Relaxed point defects in Co6Al19 (C2/m)

Each is one defect in a periodic cell, named by the atoms that it adds and removes. Nearby atoms may have rearranged, and its site needn't be the most stable one. Unless it was free, the lattice is the bulk crystal's, which may come from another functional.

One interstitial H atom (Al38Co12H), relaxed in r2SCAN with the lattice free:
51
Lattice="0.0008 -8.0721 0.0004 -7.5134 -20.1796 -0.0068 11.3837 20.1798 -11.6971" pbc="T T T"
Al 3.895 -6.052 -11.683
Al 3.894 -2.007 -11.688
Co 5.333 4.042 -11.484
Co 9.98 12.114 -11.504
Al 7.654 4.04 -11.431
Al 6.243 1.794 -10.362
Al 6.237 6.286 -10.357
Al 9.035 9.809 -10.41
Al 9.031 14.417 -10.414
Al 3.646 -4.023 -9.715
Al 4.204 0 -9.655
Al 1.658 -8.073 -9.211
Al 6.181 4.039 -8.933
Al 7.684 8.074 -8.486
Co 7.702 5.857 -8.395
Co 7.699 10.292 -8.394
Al 2.544 -5.897 -7.89
Al 2.527 -2.176 -7.842
Al 5.308 1.795 -7.768
Al 5.287 6.28 -7.764
Co 4.032 4.035 -7.335
Co 3.653 0.038 -7.206
Al 1.102 -8.06 -6.781
H 2.75 -4.412 -6.584
Al -1.475 -16.143 -6.086
Al 0.109 -10.507 -6.1
Al 0.085 -5.64 -6.099
Al 3.863 -2.371 -5.573
Al 3.912 2.348 -5.575
Al 5.414 8.056 -5.569
Al 2.807 0.007 -4.896
Co 0.286 -8.061 -4.447
Co -0.155 -12.105 -4.296
Al -1.344 -14.336 -3.906
Al -1.333 -9.872 -3.907
Al 1.423 -5.821 -3.856
Al 1.43 -2.244 -3.865
Co -3.773 -18.364 -3.279
Co -3.772 -13.914 -3.276
Al -3.75 -16.14 -3.217
Al -2.234 -12.101 -2.758
Al 2.212 0.004 -2.498
Al -0.303 -8.063 -2.016
Al 0.279 -4.033 -1.957
Al -5.117 -22.47 -1.272
Al -5.12 -17.88 -1.273
Al -2.316 -14.342 -1.322
Al -2.317 -9.861 -1.324
Al -3.735 -12.102 -0.298
Co -6.065 -20.176 -0.175
Co -1.412 -4.028 -0.183

One interstitial He atom (Al76Co24He), relaxed in r2SCAN with the lattice free:
101
Lattice="-7.5347 4.0311 0.0157 3.9085 -8.0781 -11.7194 -7.5361 -12.0959 -0.0047" pbc="T T T"
Co -2.184 -16.145 -11.542
Co -5.055 -12.111 -11.531
Co -2.193 -8.074 -11.515
Co 2.475 -8.073 -11.536
Al -7.391 -12.119 -11.399
Al 0.137 -8.074 -11.393
Al -6.006 -17.873 -10.438
Al -8.805 -14.357 -10.384
Al -5.999 -14.417 -10.434
Al -1.273 -13.907 -10.399
Al -1.286 -10.314 -10.387
Al -6.003 -9.818 -10.427
Al -6.007 -6.331 -10.424
Al -1.276 -5.829 -10.379
Al -3.859 -16.145 -9.758
Al -3.301 -12.108 -9.69
Al -3.891 -8.077 -9.737
Al -3.299 -4.042 -9.681
Al -5.815 -12.116 -9.192
Al 1.727 -8.069 -9.195
Al -8.878 -12.112 -8.929
Al -1.382 -8.073 -8.95
Al -7.343 -16.152 -8.469
Al -7.374 -8.067 -8.521
Co -7.34 -13.93 -8.439
Co -7.347 -10.292 -8.431
Co 0.175 -9.87 -8.441
Co 0.177 -6.282 -8.429
Al -5.014 -14.365 -7.845
Al -9.773 -14.342 -7.815
Al -2.264 -10.301 -7.786
Al -9.765 -9.871 -7.805
Al -5.034 -9.868 -7.829
Al -5.037 -6.286 -7.832
Al -2.264 -5.85 -7.775
Al -5.02 -1.789 -7.821
Co -10.931 -12.107 -7.422
Co -3.444 -8.076 -7.402
Co -3.887 -12.118 -7.26
Co -3.896 -4.036 -7.254
Al -6.456 -12.113 -6.797
Al -6.443 -4.046 -6.783
Al -7.506 -14.522 -6.112
Al -9.033 -12.086 -6.087
Al -7.437 -9.652 -6.125
Al -1.493 -8.081 -6.12
Al -7.436 -6.487 -6.123
Al 0.044 -5.671 -6.102
Al -11.162 -10.407 -5.623
Al -3.729 -9.644 -5.586
Al -9.668 -8.04 -5.604
Al -3.744 -6.504 -5.586
Al -2.149 -4.08 -5.617
Al -3.622 -1.689 -5.618
He -5.327 -0.009 -5.404
Al -4.73 -12.085 -4.928
Al -4.728 -4.041 -4.909
Co -7.281 -12.09 -4.457
Co -7.286 -4.04 -4.452
Co -7.724 -8.064 -4.312
Co -0.246 -4.04 -4.292
Al -8.9 -10.282 -3.932
Al -6.13 -9.847 -3.882
Al -6.135 -6.28 -3.876
Al -1.411 -6.276 -3.929
Al -8.908 -5.839 -3.926
Al -1.394 -1.811 -3.915
Al -6.188 -14.298 -3.848
Al -6.197 -1.837 -3.815
Co -11.358 -9.868 -3.289
Co -11.342 -6.264 -3.271
Co -3.817 -5.854 -3.284
Co -3.837 -2.212 -3.283
Al -3.785 -8.074 -3.188
Al -3.753 0.007 -3.21
Al -9.799 -8.068 -2.769
Al -2.293 -4.033 -2.779
Al -12.882 -8.059 -2.508
Al -5.33 -4.041 -2.503
Al -7.867 -12.106 -2.034
Al -7.283 -8.066 -1.977
Al -7.856 -4.029 -2.023
Al -7.307 0.003 -1.956
Al -9.893 -10.306 -1.332
Al -5.157 -9.801 -1.286
Al -5.156 -6.336 -1.282
Al -9.88 -5.828 -1.323
Al -9.892 -2.238 -1.312
Al -2.362 -1.792 -1.328
Al -5.164 -1.724 -1.276
Al -5.162 1.73 -1.273
Al -11.304 -8.065 -0.311
Al -3.772 -4.026 -0.29
Co -13.641 -8.065 -0.175
Co -8.975 -8.069 -0.197
Co -6.105 -4.035 -0.179
Co -8.983 0.002 -0.17
Al -7.535 -10.085 -0.006
Al -7.534 -6.047 0.003
Al -7.538 -2.018 0.002
Al -7.539 2.021 0.01

One interstitial O atom (Al76Co24O), relaxed in r2SCAN with the lattice free:
101
Lattice="-7.5327 4.0283 0.0173 3.9065 -8.0788 -11.7151 -7.5386 -12.0958 -0.0077" pbc="T T T"
Co -2.186 -16.144 -11.551
Co -5.058 -12.114 -11.533
Co -2.194 -8.084 -11.537
Co 2.476 -8.067 -11.517
Al -7.395 -12.119 -11.386
Al 0.139 -8.077 -11.365
Al -6.014 -17.875 -10.44
Al -8.821 -14.35 -10.384
Al -6.003 -14.415 -10.441
Al -1.272 -13.902 -10.407
Al -1.278 -10.326 -10.393
Al -6 -9.822 -10.434
Al -6.005 -6.344 -10.419
Al -1.291 -5.848 -10.397
Al -3.864 -16.136 -9.76
Al -3.291 -12.11 -9.701
Al -3.873 -8.089 -9.736
Al -3.293 -4.058 -9.683
Al -5.797 -12.122 -9.192
Al 1.739 -8.063 -9.167
Al -8.893 -12.113 -8.943
Al -1.362 -8.091 -8.931
Al -7.432 -16.14 -8.571
Co -7.348 -13.918 -8.458
Al -7.373 -8.096 -8.517
Co 0.16 -6.271 -8.477
Co -7.339 -10.317 -8.44
Co 0.183 -9.902 -8.449
Al -5.039 -14.391 -7.838
Al -9.862 -14.313 -7.775
Al -2.259 -10.314 -7.783
Al -9.775 -9.878 -7.788
Al -5.031 -9.873 -7.821
Al -5.033 -6.317 -7.818
Al -2.266 -5.862 -7.791
Al -5.1 -1.752 -7.709
Co -10.899 -12.082 -7.447
Co -3.422 -8.091 -7.402
Co -3.889 -12.127 -7.273
Co -3.905 -4.078 -7.278
Al -6.434 -12.137 -6.797
Al -6.467 -4.104 -6.778
Al 0.11 -5.547 -6.182
Al -7.489 -14.565 -6.15
Al -9 -12.091 -6.113
Al -7.416 -9.669 -6.131
Al -1.48 -8.059 -6.09
Al -7.448 -6.524 -6.13
O -5.587 -1.442 -5.851
Al -11.237 -10.524 -5.594
Al -3.723 -9.651 -5.584
Al -9.673 -8.09 -5.607
Al -3.689 -6.498 -5.582
Al -2.167 -4.024 -5.634
Al -3.754 -1.488 -5.528
Al -4.716 -12.103 -4.938
Al -4.705 -4.086 -4.929
Co -7.266 -12.093 -4.456
Co -7.261 -4.068 -4.433
Co -7.724 -8.083 -4.313
Co -0.278 -4.005 -4.28
Al -1.317 -6.243 -3.958
Al -6.072 -1.731 -3.985
Al -6.133 -14.37 -3.922
Al -8.9 -10.299 -3.941
Al -6.117 -9.853 -3.896
Al -6.118 -6.301 -3.894
Al -8.896 -5.856 -3.931
Al -1.37 -1.797 -3.914
Co -11.344 -9.865 -3.279
Co -11.337 -6.278 -3.266
Co -3.812 -5.857 -3.274
Al -3.772 -8.078 -3.198
Co -3.807 -2.212 -3.235
Al -3.745 0.008 -3.15
Al -9.784 -8.074 -2.771
Al -2.284 -4.038 -2.799
Al -5.364 -4.014 -2.554
Al -12.903 -8.075 -2.53
Al -7.872 -12.102 -2.03
Al -7.276 -8.066 -1.98
Al -7.866 -4.054 -2.027
Al -7.311 0.017 -1.965
Al -9.888 -10.306 -1.326
Al -5.158 -9.807 -1.293
Al -5.157 -6.323 -1.295
Al -9.88 -5.834 -1.326
Al -9.878 -2.249 -1.331
Al -2.335 -1.794 -1.318
Al -5.153 -1.725 -1.28
Al -5.158 1.728 -1.28
Al -3.76 -4.024 -0.36
Al -11.306 -8.067 -0.335
Co -13.643 -8.063 -0.19
Co -8.974 -8.074 -0.191
Co -6.098 -4.029 -0.201
Co -8.969 -0.006 -0.16
Al -7.538 -10.084 -0.006
Al -7.529 -6.046 -0.009
Al -7.532 -2.024 -0.009
Al -7.537 2.019 0.015

One interstitial F atom (Al76Co24F), relaxed in r2SCAN with the lattice free:
101
Lattice="-7.5341 4.0194 0.0159 3.9012 -8.0683 -11.735 -7.5485 -12.085 -0.011" pbc="T T T"
Al -3.638 -14.113 -11.726
Al -3.641 -10.089 -11.726
Co -2.193 -16.127 -11.582
Co -5.075 -12.094 -11.564
Co -2.196 -8.069 -11.526
Co 2.477 -8.069 -11.55
Al -7.408 -12.108 -11.446
Al 0.137 -8.072 -11.393
Al -6.013 -17.859 -10.466
Al -6.02 -14.404 -10.49
Al -6.018 -9.8 -10.45
Al -8.82 -14.351 -10.407
Al -1.28 -13.888 -10.419
Al -1.297 -10.308 -10.404
Al -6.012 -6.332 -10.44
Al -1.274 -5.82 -10.393
Al -3.855 -16.151 -9.8
Al -3.897 -8.074 -9.75
Al -3.322 -12.11 -9.706
Al -3.295 -4.036 -9.7
Al -5.851 -12.092 -9.236
Al 1.735 -8.06 -9.203
Al -8.881 -12.107 -8.954
Al -1.39 -8.063 -8.963
Al -7.34 -16.131 -8.521
Co -7.332 -13.916 -8.473
Co -7.35 -10.283 -8.454
Co 0.165 -9.856 -8.461
Al -7.376 -8.062 -8.537
Co 0.178 -6.27 -8.447
Al -4.936 -14.315 -8.023
Al -9.805 -14.324 -7.818
Al -2.271 -10.296 -7.796
Al -9.756 -9.88 -7.782
Al -5.037 -9.868 -7.841
Al -5.048 -6.286 -7.841
Al -2.265 -5.839 -7.785
Al -5.027 -1.778 -7.825
Co -10.916 -12.1 -7.463
Co -3.448 -8.068 -7.416
Co -3.894 -12.132 -7.275
Co -3.907 -4.043 -7.28
Al -6.45 -12.109 -6.826
Al -6.452 -4.04 -6.795
Al -7.499 -14.571 -6.167
Al -9.023 -12.083 -6.109
Al -7.443 -9.656 -6.14
Al -1.495 -8.055 -6.13
Al -7.437 -6.493 -6.144
Al 0.062 -5.618 -6.122
F -5.632 -14.871 -5.666
Al -11.244 -10.483 -5.627
Al -3.729 -9.613 -5.593
Al -9.676 -8.064 -5.615
Al -3.761 -6.484 -5.598
Al -2.178 -4.053 -5.624
Al -3.694 -1.567 -5.594
Al -4.72 -12.043 -4.94
Al -4.736 -4.003 -4.931
Co -7.272 -12.107 -4.468
Co -7.282 -4.017 -4.461
Co -7.728 -8.058 -4.326
Co -0.3 -4.055 -4.266
Al -8.905 -10.285 -3.951
Al -6.136 -9.838 -3.896
Al -6.136 -6.264 -3.902
Al -1.408 -6.263 -3.943
Al -8.905 -5.831 -3.948
Al -6.151 -1.756 -3.871
Al -1.371 -1.82 -3.95
Al -6.181 -14.333 -3.841
Co -11.34 -9.842 -3.264
Co -11.345 -6.26 -3.283
Co -3.83 -5.832 -3.292
Co -3.829 -2.2 -3.277
Al -3.796 -8.053 -3.197
Al -3.746 0.021 -3.202
Al -9.78 -8.059 -2.781
Al -2.298 -4.025 -2.785
Al -12.898 -8.067 -2.534
Al -5.354 -4.012 -2.529
Al -7.874 -12.099 -2.046
Al -7.275 -8.052 -1.993
Al -7.867 -4.034 -2.033
Al -7.318 -0.011 -1.948
Al -9.885 -10.305 -1.337
Al -5.159 -9.801 -1.299
Al -5.172 -6.309 -1.296
Al -9.875 -5.822 -1.346
Al -9.896 -2.236 -1.323
Al -2.355 -1.787 -1.333
Al -5.165 -1.715 -1.279
Al -5.147 1.719 -1.263
Al -11.303 -8.075 -0.354
Al -3.776 -4.015 -0.317
Co -13.641 -8.069 -0.19
Co -8.975 -8.069 -0.217
Co -6.112 -4.033 -0.185
Co -8.984 -0.003 -0.164
Al -7.535 -10.08 -0.029
Al -7.532 2.01 0.005

One interstitial Cl atom (Al76ClCo24), relaxed in r2SCAN with the lattice free:
101
Lattice="-7.5314 4.0658 -0.0285 3.847 -8.1304 -11.6488 -7.5292 -12.1933 -0.0289" pbc="T T T"
Al -3.755 -18.249 -11.634
Al -3.722 -14.186 -11.626
Co -5.15 -12.161 -11.482
Co -2.285 -8.103 -11.521
Co 2.342 -8.104 -11.486
Co -2.278 -16.219 -11.413
Al 0.023 -8.057 -11.417
Al -7.49 -12.191 -11.344
Al -6.128 -17.907 -10.416
Al -6.124 -14.527 -10.386
Al -8.918 -14.445 -10.357
Al 1.447 -10.397 -10.366
Al -6.102 -9.859 -10.399
Al -1.37 -5.783 -10.381
Al -1.385 -13.978 -10.3
Al -1.372 -10.361 -10.336
Al -4.001 -8.089 -9.729
Al -3.978 -16.226 -9.643
Al -3.407 -12.151 -9.63
Al -3.43 -4.046 -9.647
Al -5.934 -12.155 -9.169
Al 1.564 -8.088 -9.197
Al -1.5 -8.097 -8.982
Al -8.973 -12.147 -8.866
Co -7.463 -14 -8.456
Al -7.436 -8.051 -8.546
Co -7.477 -10.281 -8.379
Co 0.063 -6.31 -8.447
Al -7.371 -16.252 -8.313
Co 0.069 -9.883 -8.347
Al -5.095 -1.861 -7.868
Al -9.844 -14.433 -7.816
Al -5.117 -14.314 -7.791
Al -5.132 -9.901 -7.806
Al -5.085 -6.274 -7.829
Al -2.338 -5.876 -7.764
Al -2.348 -10.375 -7.745
Al -9.881 -9.852 -7.735
Co -3.523 -8.118 -7.399
Co -11.19 -12.151 -7.254
Co -4.003 -12.143 -7.214
Co -3.944 -4.015 -7.223
Al -6.678 -12.074 -6.814
Al -6.43 -4.093 -6.772
Al -1.517 -8.219 -6.185
Al -7.664 -14.433 -6.116
Al -7.556 -9.569 -6.116
Al -7.496 -6.53 -6.107
Al -0.089 -5.873 -6.097
Al -9.249 -12.073 -5.966
Al 1.882 -4.05 -5.802
Al -3.798 -9.684 -5.574
Al -3.772 -6.623 -5.563
Al -2.128 -4.137 -5.621
Al -3.667 -1.846 -5.607
Al -11.278 -10.31 -5.509
Al -9.874 -8.009 -5.374
Al -4.959 -12.053 -4.962
Al -4.717 -4.149 -4.879
Co -7.427 -12.159 -4.455
Co -7.335 -4.048 -4.497
Co -0.096 -4.07 -4.402
Co -7.735 -8.047 -4.286
Al -6.151 -14.323 -3.896
Al -8.992 -10.25 -3.921
Al -6.211 -9.858 -3.888
Al -1.449 -6.361 -3.905
Al -6.164 -6.285 -3.858
Al -8.944 -5.795 -3.95
Al -6.215 -1.941 -3.86
Al -1.404 -1.885 -3.855
Co -11.363 -9.322 -3.278
Co -11.37 -6.415 -3.293
Co -3.819 -5.975 -3.281
Co -3.855 -2.288 -3.257
Al -3.872 -8.205 -3.156
Cl -3.801 -0.074 -3.24
Al -2.347 -4.103 -2.754
Al -9.581 -7.996 -2.661
Al -5.631 -12.085 -2.534
Al -5.291 -4.088 -2.473
Al -8.082 -12.155 -2.063
Al -7.844 -4.035 -2.036
Al -7.29 0.043 -2.049
Al -7.182 -8.093 -1.94
Al -9.958 -10.312 -1.384
Al -5.194 1.822 -1.372
Al -5.205 -9.86 -1.25
Al -9.921 -5.777 -1.317
Al -9.92 -2.267 -1.344
Al -2.387 -1.869 -1.306
Al -5.213 -1.763 -1.288
Al -5.161 -6.361 -1.245
Al -11.353 -8.109 -0.601
Co -13.726 -8.065 -0.214
Co -8.988 -8.061 -0.207
Co -6.139 -4.044 -0.176
Al -3.801 -4.033 -0.224
Co -8.997 0.017 -0.239
Al -7.572 -2.008 -0.029
Al -7.56 2.072 -0.044
